Relaxed structures: Imma NiFe2O4(011) [spinel (111)] on R-3m Ba3P2O8(0001)

2 cells of NiFe2O4(011) on 2 of Ba3P2O8(0001), with [1-11] along [1-210]; the film is strained by −4.5% and −4.9% in the plane and +2.9% along its normal. The learned potential PET-MAD placed the film on the substrate, for up to three pairs of terminations. DFT then relaxed up to 6 Å on each side of the interface, with the rest of the substrate held and the rest of the film rigid, and the same atoms of each slab alone.

The interface (18 Ba, 40 Fe, 20 Ni, 128 O and 12 P atoms), relaxed in r2SCAN+rVV10:
218
Lattice="5.575 0 0 0 9.6562 0 0 0 60.48" pbc="T T F"
Ba 2.788 4.827 7.443
Ba 0.001 9.655 7.443
O 2.78 0.162 7.87
O 1.535 2.342 7.877
O 4.044 2.331 7.878
O 5.567 4.99 7.87
O 1.256 7.159 7.878
O 4.322 7.17 7.877
P 2.786 1.609 8.413
P 5.573 6.437 8.413
Ba 0.001 3.222 9.914
Ba 2.788 8.05 9.914
O 2.785 1.602 9.956
O 2.788 4.827 9.968
O 5.572 6.43 9.956
O 0.001 9.655 9.968
P 0 0 11.508
P 2.788 4.828 11.508
O 0 1.455 12.03
O 1.528 4.101 12.03
O 4.047 4.101 12.03
O 2.787 6.283 12.03
O 1.26 8.929 12.03
O 4.315 8.929 12.03
Ba 2.787 1.609 12.57
Ba 0 6.438 12.57
Ba 0 3.219 14.296
Ba 2.787 8.047 14.296
O 1.26 0.727 14.836
O 4.315 0.727 14.836
O 2.787 3.373 14.836
O 1.528 5.556 14.836
O 4.047 5.556 14.836
O 0 8.201 14.836
P 0 0 15.366
P 2.787 4.828 15.366
O 0 0 16.9
Ba 2.787 1.609 16.916
O 0 3.219 16.933
O 2.787 4.828 16.9
Ba 0 6.438 16.916
O 2.787 8.047 16.933
P 0 3.219 18.467
P 2.787 8.047 18.467
O 1.26 2.491 18.997
O 4.315 2.491 18.997
O 0 4.673 18.997
O 1.528 7.319 18.997
O 4.047 7.319 18.997
O 2.787 9.502 18.997
Ba 0 0 19.537
Ba 2.787 4.828 19.537
Ba 2.787 1.609 21.263
Ba 0 6.438 21.263
O 0 1.765 21.756
O 1.264 3.953 21.793
O 4.31 3.953 21.816
O 2.787 6.593 21.756
O 1.522 8.781 21.816
O 4.052 8.781 21.793
P 0.004 3.214 22.308
P 2.791 8.042 22.308
O 0.025 3.159 23.842
O 2.812 7.988 23.842
Ba 5.555 0.07 23.929
O 2.828 1.487 23.914
Ba 2.768 4.898 23.929
O 0.041 6.315 23.914
P 2.792 1.603 25.457
P 0.004 6.431 25.457
O 2.783 3.083 25.878
O 5.57 7.911 25.878
O 1.528 0.906 26.007
O 4.316 5.734 26.007
O 4.038 0.913 26.062
O 1.25 5.741 26.062
Ba 5.572 3.237 26.419
Ba 2.785 8.065 26.419
O 1.333 2.577 28.812
O 4.323 3.956 28.824
O 4.121 7.405 28.812
O 1.536 8.784 28.824
Fe 1.614 0.881 29.393
Fe 4.401 5.709 29.393
Ni 2.49 3.826 29.743
Ni 5.278 8.654 29.743
Fe 5.276 2.809 30.128
Fe 2.488 7.638 30.128
O 5.417 0.899 30.581
O 2.63 5.727 30.581
O 2.448 1.031 31.088
O 5.235 5.859 31.088
O 3.818 3.375 31.217
O 1.094 3.515 31.16
O 1.031 8.203 31.217
O 3.881 8.343 31.16
Ni 3.888 0.289 32.226
Ni 1.1 5.117 32.226
Fe 1.07 0.187 32.283
Fe 2.413 2.627 32.314
Fe 3.858 5.015 32.283
Fe 5.2 7.455 32.314
O 1.07 1.788 33.453
O 3.769 1.821 33.49
O 2.455 4.279 33.451
O 5.257 4.358 33.482
O 0.981 6.649 33.49
O 3.857 6.616 33.453
O 5.242 9.107 33.451
O 2.47 9.186 33.482
Fe 5.221 2.673 34.214
Fe 2.433 7.501 34.214
Ni 2.435 1.053 34.778
Ni 5.222 5.882 34.778
Fe 2.431 4.274 35.336
Fe 5.219 9.102 35.336
O 1.102 0.26 36.046
O 2.454 2.605 36.047
O 3.889 5.088 36.046
O 5.242 7.433 36.047
O 3.76 0.288 36.059
O 5.21 2.669 36.083
O 0.972 5.116 36.059
O 2.422 7.497 36.083
Ni 1.029 1.864 37.236
Fe 3.817 1.865 37.236
Fe 5.21 4.278 37.236
Fe 1.029 6.693 37.236
Ni 3.817 6.692 37.236
Fe 2.423 9.106 37.236
O 2.423 1.06 38.389
O 5.178 1.125 38.426
O 3.873 3.442 38.413
O 0.956 3.469 38.426
O 5.211 5.888 38.389
O 2.391 5.954 38.426
O 1.085 8.27 38.413
O 3.743 8.297 38.426
Fe 2.413 4.284 39.136
Fe 5.201 9.112 39.136
Ni 5.198 2.677 39.694
Ni 2.41 7.505 39.694
Fe 2.407 1.07 40.252
Fe 5.194 5.898 40.252
O 0.948 1.912 40.975
O 3.865 1.883 40.962
O 5.217 4.228 40.962
O 2.398 4.293 40.998
O 1.077 6.711 40.962
O 3.735 6.74 40.975
O 2.43 9.056 40.962
O 5.185 9.121 40.998
Fe 5.186 1.074 42.152
Fe 1.004 3.489 42.152
Ni 3.792 3.488 42.152
Fe 2.398 5.902 42.152
Ni 1.004 8.316 42.152
Fe 3.792 8.317 42.152
O 3.848 0.238 43.329
O 0.931 0.264 43.342
O 2.366 2.749 43.342
O 5.186 2.684 43.305
O 1.061 5.066 43.329
O 3.719 5.092 43.342
O 2.399 7.512 43.305
O 5.154 7.577 43.342
Fe 2.389 1.079 44.052
Fe 5.176 5.907 44.052
Ni 2.385 4.301 44.61
Ni 5.173 9.129 44.61
Fe 5.17 2.693 45.167
Fe 2.382 7.521 45.167
O 5.193 1.024 45.878
O 2.373 1.088 45.914
O 1.053 3.507 45.878
O 3.711 3.535 45.891
O 2.405 5.852 45.878
O 5.161 5.916 45.914
O 3.84 8.335 45.878
O 0.923 8.364 45.891
Fe 0.98 0.284 47.068
Ni 3.768 0.283 47.068
Fe 2.374 2.697 47.068
Ni 0.98 5.111 47.068
Fe 3.768 5.112 47.068
Fe 5.161 7.525 47.068
O 1.047 1.855 48.213
O 3.651 1.878 48.242
O 2.394 4.295 48.226
O 5.116 4.417 48.242
O 0.864 6.706 48.242
O 3.835 6.683 48.213
O 5.182 9.123 48.226
O 2.329 9.245 48.242
Fe 5.131 2.716 48.855
Fe 2.343 7.544 48.855
Ni 2.367 1.094 49.575
Ni 5.154 5.923 49.575
Fe 2.433 4.274 50.093
Fe 5.221 9.102 50.093
O 5.196 2.681 50.668
O 2.409 7.509 50.668
O 1.041 0.277 50.902
O 3.777 0.281 50.86
O 2.414 2.65 50.903
O 0.989 5.109 50.859
O 3.829 5.104 50.901
O 5.202 7.479 50.903
Fe 3.8 1.896 51.986
Fe 5.174 4.28 51.983
Fe 1.012 6.724 51.985
Fe 2.386 9.108 51.983
Ni 0.983 1.894 52.084
Ni 3.771 6.722 52.084
O 2.513 1.009 53.009
O 5.301 5.837 53.009
O 5.041 2.768 53.068
O 2.254 7.597 53.069

The strained slab of Imma NiFe2O4(011) [spinel (111)] alone (40 Fe, 20 Ni and 80 O atoms), relaxed in r2SCAN+rVV10:
140
Lattice="5.575 0 0 0 9.6562 0 0 0 38.4" pbc="T T F"
O 0.659 1.228 7.074
O 3.659 2.818 7.068
O 3.446 6.056 7.073
O 0.871 7.646 7.067
Fe 2.218 1.879 7.712
Fe 5.005 6.707 7.712
Ni 2.903 4.454 8.002
Ni 0.115 9.282 8.002
Fe 5.155 2.521 8.3
Fe 2.368 7.348 8.3
O 1.297 3.38 8.842
O 4.084 8.207 8.841
O 2.515 1.043 9.38
O 5.261 0.991 9.412
O 2.473 5.819 9.413
O 5.302 5.872 9.38
O 3.956 3.502 9.472
O 1.169 8.329 9.472
Ni 3.893 0.139 10.475
Ni 1.105 4.968 10.475
Fe 1.112 0.272 10.559
Fe 2.595 2.641 10.564
Fe 3.899 5.1 10.559
Fe 5.383 7.469 10.564
O 1.21 1.828 11.737
O 2.511 4.223 11.717
O 5.295 4.309 11.742
O 3.997 6.656 11.737
O 2.508 9.137 11.742
O 5.299 9.052 11.717
O 3.862 1.753 11.752
O 1.075 6.581 11.752
Fe 5.305 2.631 12.471
Fe 2.517 7.459 12.471
Ni 2.548 0.997 13.043
Ni 5.335 5.825 13.043
Fe 2.545 4.218 13.6
Fe 5.332 9.046 13.6
O 1.215 0.203 14.311
O 3.873 0.232 14.324
O 2.568 2.548 14.311
O 5.323 2.613 14.347
O 4.003 5.031 14.311
O 1.086 5.06 14.324
O 2.535 7.441 14.347
O 5.355 7.377 14.311
Ni 1.142 1.808 15.501
Fe 3.93 1.809 15.501
Fe 5.324 4.222 15.501
Fe 1.142 6.637 15.501
Ni 3.93 6.636 15.501
Fe 2.536 9.05 15.501
O 2.537 1.004 16.654
O 5.292 1.069 16.691
O 1.069 3.412 16.691
O 3.986 3.386 16.678
O 5.324 5.832 16.654
O 2.504 5.897 16.691
O 1.199 8.214 16.678
O 3.857 8.24 16.691
Fe 2.527 4.227 17.401
Fe 5.314 9.055 17.401
Ni 5.311 2.621 17.959
Ni 2.523 7.449 17.959
Fe 2.52 1.013 18.516
Fe 5.308 5.841 18.516
O 3.978 1.827 19.227
O 1.061 1.855 19.24
O 5.331 4.172 19.227
O 1.191 6.655 19.227
O 3.849 6.684 19.24
O 2.543 9 19.227
O 2.511 4.236 19.263
O 5.298 9.064 19.263
Fe 5.299 1.017 20.416
Fe 1.118 3.432 20.417
Ni 3.905 3.431 20.417
Fe 2.512 5.845 20.416
Ni 1.118 8.259 20.417
Fe 3.905 8.26 20.417
O 1.045 0.208 21.607
O 3.962 0.181 21.594
O 5.3 2.627 21.57
O 2.479 2.692 21.606
O 1.174 5.009 21.594
O 3.832 5.036 21.607
O 2.512 7.455 21.57
O 5.267 7.521 21.606
Fe 2.502 1.023 22.317
Fe 5.289 5.851 22.317
Ni 2.499 4.244 22.875
Ni 5.286 9.072 22.875
Fe 5.283 2.637 23.432
Fe 2.495 7.465 23.432
O 5.306 0.967 24.143
O 1.166 3.45 24.142
O 2.519 5.795 24.143
O 3.954 8.278 24.142
O 2.486 1.032 24.179
O 3.824 3.479 24.156
O 5.274 5.86 24.179
O 1.037 8.307 24.156
Fe 1.093 0.228 25.333
Ni 3.881 0.227 25.332
Fe 2.487 2.641 25.332
Ni 1.093 5.055 25.332
Fe 3.881 5.056 25.333
Fe 5.275 7.469 25.332
O 1.16 1.799 26.477
O 3.764 1.822 26.506
O 2.508 4.239 26.49
O 5.229 4.361 26.507
O 0.977 6.65 26.506
O 3.948 6.627 26.477
O 5.295 9.067 26.49
O 2.442 9.188 26.507
Fe 5.244 2.659 27.12
Fe 2.457 7.487 27.12
Ni 2.48 1.038 27.839
Ni 5.268 5.866 27.84
Fe 2.546 4.217 28.357
Fe 5.334 9.046 28.357
O 5.31 2.625 28.933
O 2.522 7.452 28.933
O 3.89 0.225 29.124
O 1.103 5.052 29.124
O 1.155 0.221 29.166
O 2.527 2.593 29.168
O 3.942 5.048 29.166
O 5.315 7.422 29.167
Fe 5.287 4.224 30.248
Fe 1.126 6.668 30.25
Fe 2.499 9.052 30.248
Ni 1.097 1.838 30.349
Fe 3.914 1.84 30.25
Ni 3.885 6.665 30.349
O 2.626 0.953 31.273
O 5.154 2.712 31.333
O 5.414 5.781 31.274
O 2.368 7.54 31.333

The interface (18 Ba, 40 Fe, 20 Ni, 128 O and 12 P atoms), relaxed in r2SCAN+rVV10:
218
Lattice="5.575 0 0 0 9.6562 0 0 0 60.48" pbc="T T F"
Ba 2.788 4.827 7.5
Ba 0.001 9.655 7.5
O 2.78 0.162 7.927
O 1.535 2.342 7.934
O 4.044 2.331 7.935
O 5.567 4.99 7.927
O 1.256 7.159 7.935
O 4.322 7.17 7.934
P 2.786 1.609 8.47
P 5.573 6.437 8.47
O 2.785 1.602 10.013
Ba 0.001 3.222 9.971
O 2.788 4.827 10.025
O 5.572 6.43 10.013
Ba 2.788 8.05 9.971
O 0.001 9.655 10.025
P 0 0 11.565
P 2.788 4.828 11.565
O 0 1.455 12.087
O 1.528 4.101 12.087
O 4.047 4.101 12.087
O 2.787 6.283 12.087
O 1.26 8.929 12.087
O 4.315 8.929 12.087
Ba 2.787 1.609 12.627
Ba 0 6.438 12.627
Ba 0 3.219 14.352
Ba 2.787 8.047 14.352
O 1.26 0.727 14.893
O 4.315 0.727 14.893
O 2.787 3.373 14.893
O 1.528 5.556 14.893
O 4.047 5.556 14.893
O 0 8.201 14.893
P 0 0 15.423
P 2.787 4.828 15.423
O 0 0 16.957
Ba 2.787 1.609 16.973
O 0 3.219 16.99
O 2.787 4.828 16.957
Ba 0 6.438 16.973
O 2.787 8.047 16.99
P 0 3.219 18.524
P 2.787 8.047 18.524
O 1.26 2.491 19.054
O 4.315 2.491 19.054
O 0 4.673 19.054
O 1.528 7.319 19.054
O 4.047 7.319 19.054
O 2.787 9.502 19.054
Ba 0 0 19.594
Ba 2.787 4.828 19.594
Ba 2.787 1.609 21.32
Ba 0 6.438 21.32
O 1.272 3.92 21.797
O 4.036 8.788 21.843
O 0.014 1.734 21.867
O 4.319 3.91 21.908
O 2.773 6.592 21.857
O 1.514 8.793 21.881
P 0.032 3.195 22.381
P 2.781 8.051 22.384
O 0.015 6.436 23.845
O 0.143 3.199 23.916
O 2.809 8.055 23.916
Ba 2.723 4.761 23.957
Ba 5.508 9.65 24.021
O 3.094 1.567 24.212
P 5.522 6.411 25.38
P 2.803 1.591 25.722
O 1.174 5.652 25.941
O 4.257 5.679 25.862
O 5.528 7.841 25.95
O 1.498 0.876 26.074
O 2.782 3.036 26.253
O 4.032 0.848 26.432
Ba 5.554 3.331 26.513
Ba 2.684 7.862 26.495
Ni 4.354 0.357 28.305
O 2.509 0.023 28.73
O 4.47 8.096 28.712
O 4.659 5.003 28.795
O 1.833 6.707 28.833
Fe 0.013 6.672 29.098
O 5.423 1.912 29.206
Ni 2.854 5.23 29.686
Fe 1.376 0.938 29.761
Fe 5.336 3.683 29.977
Fe 2.871 8.127 30.004
O 1.339 4.261 30.786
O 5.455 6.604 31.044
O 1.167 9.152 31.028
O 2.427 1.751 31.134
O 2.776 6.56 31.14
O 4 4.085 31.176
O 3.998 9.082 31.165
Fe 5.371 8.217 32.094
Fe 2.496 3.414 32.166
Ni 1.284 5.807 32.203
Ni 3.926 0.94 32.268
Fe 4.092 5.744 32.271
Fe 1.322 0.81 32.491
O 5.384 0.167 33.424
O 1.224 2.527 33.421
O 3.885 2.526 33.405
O 2.636 4.96 33.431
O 4.114 7.34 33.448
O 1.136 7.385 33.421
O 5.458 5.047 33.467
O 2.678 0.171 33.602
Fe 5.336 3.366 34.176
Fe 2.628 8.083 34.196
Ni 2.617 1.775 34.755
Ni 5.405 6.604 34.755
Fe 5.401 0.168 35.313
Fe 2.614 4.996 35.313
O 1.284 0.982 36.023
O 3.943 1.01 36.036
O 2.637 3.327 36.024
O 1.155 5.838 36.036
O 4.072 5.81 36.023
O 5.425 8.155 36.024
O 5.392 3.391 36.059
O 2.605 8.219 36.059
Fe 2.606 0.172 37.213
Ni 1.212 2.586 37.213
Fe 3.999 2.587 37.213
Fe 5.393 5 37.213
Fe 1.212 7.415 37.213
Ni 3.999 7.414 37.213
O 2.606 1.782 38.366
O 5.361 1.847 38.403
O 1.139 4.191 38.403
O 4.055 4.164 38.39
O 5.394 6.61 38.366
O 2.573 6.676 38.403
O 1.268 8.992 38.39
O 3.926 9.019 38.403
Fe 5.383 0.177 39.113
Fe 2.596 5.006 39.113
Ni 5.38 3.399 39.671
Ni 2.593 8.227 39.671
Fe 2.589 1.792 40.228
Fe 5.377 6.62 40.228
O 2.612 0.122 40.939
O 4.048 2.605 40.939
O 5.4 4.95 40.939
O 1.26 7.433 40.939
O 5.368 0.186 40.975
O 1.131 2.634 40.952
O 2.58 5.015 40.975
O 3.918 7.462 40.952
Fe 5.369 1.796 42.128
Fe 1.187 4.211 42.129
Ni 3.974 4.21 42.129
Fe 2.581 6.624 42.128
Ni 1.187 9.038 42.129
Fe 3.974 9.039 42.129
O 1.114 0.986 43.319
O 4.031 0.96 43.306
O 5.369 3.406 43.282
O 2.549 3.471 43.319
O 1.243 5.788 43.306
O 3.901 5.814 43.319
O 2.581 8.234 43.282
O 5.336 8.299 43.319
Fe 2.571 1.801 44.029
Fe 5.359 6.629 44.029
Ni 5.356 0.194 44.587
Ni 2.568 5.023 44.587
Fe 5.352 3.415 45.144
Fe 2.565 8.243 45.144
O 5.375 1.746 45.855
O 2.556 1.81 45.891
O 1.235 4.229 45.854
O 3.893 4.257 45.868
O 2.588 6.574 45.855
O 5.343 6.638 45.891
O 1.106 9.085 45.868
O 4.023 9.057 45.854
Fe 1.163 1.006 47.045
Ni 3.95 1.005 47.044
Fe 2.556 3.419 47.044
Ni 1.163 5.833 47.044
Fe 3.95 5.834 47.045
Fe 5.344 8.247 47.044
O 5.364 0.189 48.202
O 2.511 0.311 48.219
O 1.23 2.577 48.19
O 3.833 2.6 48.22
O 2.577 5.017 48.202
O 5.298 5.139 48.219
O 1.046 7.428 48.219
O 4.017 7.405 48.19
Fe 5.314 3.438 48.832
Fe 2.526 8.266 48.832
Ni 2.549 1.816 49.552
Ni 5.336 6.645 49.552
Fe 5.402 0.167 50.069
Fe 2.615 4.995 50.069
O 5.379 3.404 50.645
O 2.591 8.231 50.645
O 3.959 1.003 50.837
O 1.172 5.831 50.835
O 1.223 0.998 50.877
O 2.596 3.371 50.881
O 4.011 5.826 50.877
O 5.384 8.2 50.881
Fe 2.567 0.172 51.959
Fe 3.98 2.616 51.966
Fe 5.355 5 51.957
Fe 1.194 7.444 51.963
Ni 1.165 2.614 52.061
Ni 3.953 7.442 52.061
O 2.693 1.727 52.987
O 5.222 3.489 53.046
O 5.481 6.555 52.985
O 2.436 8.316 53.045

The strained slab of Imma NiFe2O4(011) [spinel (111)] alone (40 Fe, 20 Ni and 80 O atoms), relaxed in r2SCAN+rVV10:
140
Lattice="5.575 0 0 0 9.6562 0 0 0 38.4" pbc="T T F"
O 2.654 0.068 7.012
O 4.496 7.962 7.043
O 4.612 4.951 7.104
O 1.822 6.569 7.085
Fe 0.013 6.548 7.431
Ni 4.506 0.149 7.528
O 5.435 1.792 7.897
Ni 2.861 5.16 8.012
Fe 1.526 0.924 8.087
Fe 2.795 7.957 8.081
Fe 5.35 3.658 8.268
O 1.352 4.235 9.102
O 1.201 9.126 9.314
O 4.039 9.103 9.334
O 2.793 6.556 9.421
O 5.49 6.579 9.367
O 2.503 1.748 9.469
O 4.028 4.079 9.496
Fe 5.393 8.213 10.376
Ni 3.985 0.929 10.548
Fe 2.524 3.413 10.487
Ni 1.315 5.794 10.511
Fe 4.112 5.743 10.564
Fe 1.361 0.794 10.788
O 5.418 0.148 11.71
O 1.254 2.512 11.729
O 3.922 2.51 11.714
O 2.666 4.959 11.735
O 4.143 7.347 11.729
O 1.165 7.378 11.716
O 5.482 5.043 11.768
O 2.723 0.156 11.885
Fe 5.367 3.361 12.474
Fe 2.656 8.074 12.492
Ni 2.652 1.765 13.05
Ni 5.44 6.593 13.05
Fe 5.437 0.157 13.608
Fe 2.649 4.986 13.608
O 1.32 0.971 14.318
O 3.978 1 14.331
O 2.672 3.316 14.319
O 1.19 5.828 14.331
O 4.107 5.799 14.318
O 5.46 8.144 14.319
O 5.428 3.381 14.354
O 2.64 8.209 14.354
Fe 2.641 0.162 15.508
Ni 1.247 2.576 15.508
Fe 4.034 2.577 15.508
Fe 5.428 4.99 15.508
Fe 1.247 7.405 15.508
Ni 4.034 7.404 15.508
O 2.641 1.771 16.661
O 5.396 1.837 16.698
O 1.174 4.18 16.698
O 4.091 4.154 16.685
O 5.429 6.6 16.661
O 2.609 6.665 16.698
O 1.303 8.982 16.685
O 3.961 9.008 16.698
Fe 5.419 0.167 17.408
Fe 2.631 4.995 17.408
Ni 5.415 3.388 17.966
Ni 2.628 8.216 17.966
Fe 2.624 1.781 18.524
Fe 5.412 6.609 18.524
O 2.648 0.112 19.235
O 1.166 2.623 19.247
O 4.083 2.595 19.234
O 5.435 4.94 19.235
O 1.295 7.423 19.234
O 3.953 7.451 19.247
O 5.403 0.176 19.27
O 2.615 5.004 19.27
Fe 5.404 1.785 20.424
Fe 1.222 4.2 20.424
Ni 4.01 4.199 20.424
Fe 2.616 6.613 20.424
Ni 1.222 9.027 20.424
Fe 4.01 9.028 20.424
O 4.066 0.949 21.601
O 1.149 0.976 21.614
O 5.404 3.395 21.577
O 2.584 3.46 21.614
O 1.279 5.777 21.601
O 3.937 5.804 21.614
O 2.617 8.223 21.577
O 5.372 8.288 21.614
Fe 2.607 1.79 22.324
Fe 5.394 6.619 22.324
Ni 5.391 0.184 22.882
Ni 2.603 5.012 22.882
Fe 5.387 3.405 23.439
Fe 2.6 8.233 23.439
O 1.271 4.218 24.15
O 4.058 9.046 24.15
O 5.411 1.735 24.15
O 2.591 1.8 24.186
O 3.929 4.247 24.163
O 2.623 6.563 24.15
O 5.378 6.628 24.186
O 1.141 9.075 24.163
Fe 1.198 0.996 25.34
Ni 3.985 0.995 25.34
Fe 2.592 3.409 25.34
Ni 1.198 5.823 25.34
Fe 3.985 5.824 25.34
Fe 5.379 8.237 25.34
O 5.399 0.178 26.497
O 2.546 0.3 26.515
O 1.265 2.567 26.485
O 3.869 2.59 26.515
O 2.612 5.006 26.497
O 5.334 5.129 26.514
O 1.081 7.418 26.514
O 4.053 7.395 26.485
Fe 5.349 3.428 27.127
Fe 2.561 8.255 27.127
Ni 2.584 1.805 27.847
Ni 5.372 6.634 27.847
Fe 5.438 0.157 28.364
Fe 2.651 4.984 28.364
O 5.414 3.393 28.941
O 2.626 8.22 28.941
O 3.995 0.992 29.132
O 1.207 5.82 29.131
O 1.259 0.987 29.173
O 2.632 3.361 29.176
O 4.046 5.816 29.172
O 5.419 8.189 29.176
Fe 2.602 0.161 30.254
Fe 4.016 2.605 30.261
Fe 5.39 4.989 30.252
Fe 1.229 7.433 30.259
Ni 1.2 2.603 30.357
Ni 3.988 7.431 30.356
O 2.728 1.717 31.283
O 5.258 3.479 31.341
O 5.517 6.544 31.281
O 2.471 8.306 31.34

The interface (18 Ba, 40 Fe, 20 Ni, 128 O and 12 P atoms), relaxed in r2SCAN+rVV10:
218
Lattice="5.575 0 0 0 9.6562 0 0 0 60.48" pbc="T T F"
Ba 2.788 4.827 7.281
Ba 0.001 9.655 7.281
O 2.78 0.162 7.708
O 1.535 2.342 7.715
O 4.044 2.331 7.716
O 5.567 4.99 7.708
O 1.256 7.159 7.716
O 4.322 7.17 7.715
P 2.786 1.609 8.251
P 5.573 6.437 8.251
O 2.785 1.602 9.794
Ba 0.001 3.222 9.752
O 2.788 4.827 9.806
O 5.572 6.43 9.794
Ba 2.788 8.05 9.752
O 0.001 9.655 9.806
P 0 0 11.346
P 2.788 4.828 11.346
O 0 1.455 11.868
O 1.528 4.101 11.868
O 4.047 4.101 11.868
O 2.787 6.283 11.868
O 1.26 8.929 11.868
O 4.315 8.929 11.868
Ba 2.787 1.609 12.408
Ba 0 6.438 12.408
Ba 0 3.219 14.133
Ba 2.787 8.047 14.133
O 1.26 0.727 14.674
O 4.315 0.727 14.674
O 2.787 3.373 14.674
O 1.528 5.556 14.674
O 4.047 5.556 14.674
O 0 8.201 14.674
P 0 0 15.204
P 2.787 4.828 15.204
O 0 0 16.738
O 2.787 4.828 16.738
Ba 2.787 1.609 16.754
O 0 3.219 16.771
Ba 0 6.438 16.754
O 2.787 8.047 16.771
P 0 3.219 18.305
P 2.787 8.047 18.305
O 1.26 2.491 18.835
O 4.315 2.491 18.835
O 0 4.673 18.835
O 1.528 7.319 18.835
O 4.047 7.319 18.835
O 2.787 9.502 18.835
Ba 0 0 19.375
Ba 2.787 4.828 19.375
Ba 2.787 1.609 21.101
Ba 0 6.438 21.101
O 5.573 1.762 21.618
O 1.26 3.948 21.604
O 4.308 3.95 21.641
O 2.785 6.59 21.617
O 1.521 8.778 21.641
O 4.047 8.777 21.604
P 0.003 3.219 22.144
P 2.79 8.047 22.143
O 2.873 1.589 23.711
O 0.038 3.214 23.68
O 0.087 6.418 23.711
O 2.827 8.042 23.68
Ba 5.526 0.012 23.751
Ba 2.739 4.84 23.751
P 2.797 1.611 25.257
P 0.01 6.44 25.258
O 1.519 0.892 25.725
O 4.307 5.721 25.725
O 4.027 0.891 25.85
O 2.776 3.068 25.755
O 5.564 7.896 25.756
O 1.24 5.719 25.85
Ba 5.567 3.228 26.281
Ba 2.78 8.056 26.281
O 4.225 4.091 28.696
O 1.438 8.919 28.696
O 1.239 2.488 28.774
O 4.026 7.317 28.774
Fe 1.327 0.86 29.759
Ni 2.776 3.31 29.827
Fe 4.115 5.688 29.759
Ni 5.563 8.139 29.827
Fe 5.488 3.269 29.914
Fe 2.7 8.097 29.914
O 2.662 1.659 30.932
O 5.45 6.487 30.932
O 5.505 1.621 30.956
O 1.323 3.996 31.013
O 2.718 6.449 30.956
O 4.11 8.824 31.013
O 4.119 4.083 31.133
O 1.331 8.911 31.133
Fe 4.071 0.83 31.803
Fe 1.283 5.658 31.803
Ni 1.315 2.421 32.299
Ni 4.102 7.249 32.299
Fe 4.107 4.052 32.959
Fe 1.32 8.88 32.959
O 1.328 0.925 33.625
O 0.014 3.2 33.616
O 2.635 3.196 33.633
O 4.116 5.753 33.625
O 2.802 8.028 33.616
O 5.423 8.024 33.633
O 4.092 0.824 33.653
O 1.304 5.652 33.653
Fe 2.705 1.63 34.853
Ni 5.492 1.631 34.852
Fe 1.311 4.045 34.852
Ni 2.705 6.459 34.852
Fe 5.492 6.458 34.853
Fe 4.099 8.873 34.852
O 5.419 0.027 36.042
O 2.761 0.053 36.029
O 1.312 2.435 36.005
O 4.066 2.37 36.042
O 2.632 4.855 36.042
O 5.548 4.881 36.029
O 1.279 7.198 36.042
O 4.099 7.263 36.005
Fe 4.089 4.04 36.752
Fe 1.301 8.868 36.752
Ni 4.086 0.818 37.311
Ni 1.298 5.646 37.311
Fe 1.295 2.426 37.868
Fe 4.082 7.254 37.868
O 2.753 1.612 38.578
O 5.411 1.583 38.592
O 4.073 4.031 38.615
O 1.318 4.095 38.579
O 2.623 6.412 38.592
O 5.54 6.44 38.578
O 1.286 8.859 38.615
O 4.105 8.923 38.579
Ni 2.68 0.008 39.768
Fe 5.468 0.007 39.769
Fe 4.074 2.422 39.768
Fe 2.68 4.835 39.769
Ni 5.468 4.836 39.768
Fe 1.286 7.25 39.768
O 4.074 0.812 40.921
O 2.736 3.258 40.945
O 1.287 5.64 40.921
O 5.524 8.086 40.945
O 1.254 0.746 40.958
O 5.394 3.231 40.958
O 4.042 5.574 40.958
O 2.607 8.059 40.958
Fe 1.277 2.416 41.668
Fe 4.064 7.244 41.668
Ni 4.061 4.023 42.226
Ni 1.274 8.851 42.226
Fe 4.058 0.802 42.784
Fe 1.27 5.63 42.784
O 1.261 2.407 43.531
O 4.081 2.471 43.495
O 2.728 4.817 43.494
O 5.386 4.788 43.507
O 4.049 7.235 43.531
O 1.293 7.3 43.495
O 2.599 9.616 43.507
O 5.516 9.645 43.494
Fe 1.262 0.798 44.684
Ni 2.655 3.212 44.684
Fe 5.443 3.211 44.684
Fe 4.049 5.626 44.684
Fe 2.655 8.039 44.684
Ni 5.443 8.04 44.684
O 4.05 4.016 45.837
O 1.262 8.844 45.837
O 2.582 1.608 45.874
O 5.499 1.634 45.861
O 1.23 3.951 45.874
O 5.37 6.436 45.874
O 2.712 6.462 45.861
O 4.017 8.779 45.874
Fe 4.04 0.793 46.584
Fe 1.252 5.621 46.584
Ni 1.249 2.399 47.142
Ni 4.037 7.227 47.142
Fe 4.118 3.979 47.693
Fe 1.336 8.798 47.698
O 1.19 0.816 48.338
O 3.964 5.651 48.328
O 2.681 3.103 48.429
O 5.475 7.912 48.429
O 4.101 0.839 48.486
O 5.57 3.238 48.465
O 1.273 5.66 48.475
O 2.804 8.066 48.475
Fe 2.534 1.373 49.43
Fe 5.291 6.171 49.468
Fe 1.485 4.04 49.602
Fe 4.309 8.863 49.605
Ni 2.557 6.633 49.796
Ni 5.331 1.841 49.876
O 1.495 2.392 50.636
O 4.253 7.227 50.628
O 0.062 4.79 50.666
O 2.719 4.968 50.741
O 2.888 9.652 50.663
O 5.515 0.102 50.812
O 4.124 2.432 51.595
O 1.271 7.3 51.688
Fe 1.407 9.143 51.765
Fe 4.067 4.327 51.902
Ni 4.148 0.493 52.277
Ni 1.342 5.335 52.263
Fe 2.239 2.374 52.374
Fe 4.955 7.197 52.437
O 1.959 0.746 52.999
O 5.018 5.47 53.02
O 2.454 3.994 53.096
O 4.665 8.681 53.273
